Relaxed structures from a DFT study of gaseous ZnMe(SMe); name: (methanethiolato)(methyl)zinc

They can include metastable forms and fragments. An ion may have rearranged or come apart. Learned potentials proposed many of the starting structures.

The neutral form of ZnMe(SMe) (2 C, 6 H, 1 S and 1 Zn atoms, singlet), relaxed in ωB97X-D3(BJ):
10
pbc="F F F"
Zn -0.042 0.357 -0.821
C 1.355 1.641 -1.205
H 2.318 1.143 -1.342
H 1.127 2.195 -2.119
H 1.458 2.363 -0.391
C -1.199 -1.568 1.307
S -1.611 -1.076 -0.403
H -1.244 -0.721 1.992
H -0.216 -2.035 1.366
H -1.945 -2.299 1.616

The cation of ZnMe(SMe) (2 C, 6 H, 1 S and 1 Zn atoms, charge +1, doublet), relaxed in ωB97X-D3(BJ):
10
pbc="F F F"
Zn -0.005 0.443 -0.827
C 1.396 1.69 -1.225
H 2.365 1.197 -1.128
H 1.275 2.051 -2.247
H 1.345 2.532 -0.534
C -1.245 -1.631 1.324
S -1.688 -1.076 -0.315
H -1.205 -0.768 1.996
H -0.25 -2.087 1.291
H -1.987 -2.35 1.664

The anion of ZnMe(SMe) (2 C, 6 H, 1 S and 1 Zn atoms, charge -1, doublet), relaxed in ωB97X-D3(BJ):
10
pbc="F F F"
Zn 1.29 -1.209 0.594
C 1.698 0.452 -0.514
H 2.768 0.587 -0.697
H 1.189 0.387 -1.485
H 1.32 1.347 -0.001
C -1.707 -0.206 0.362
S -0.914 -1.65 1.144
H -1.442 -0.132 -0.694
H -1.408 0.724 0.851
H -2.794 -0.3 0.439
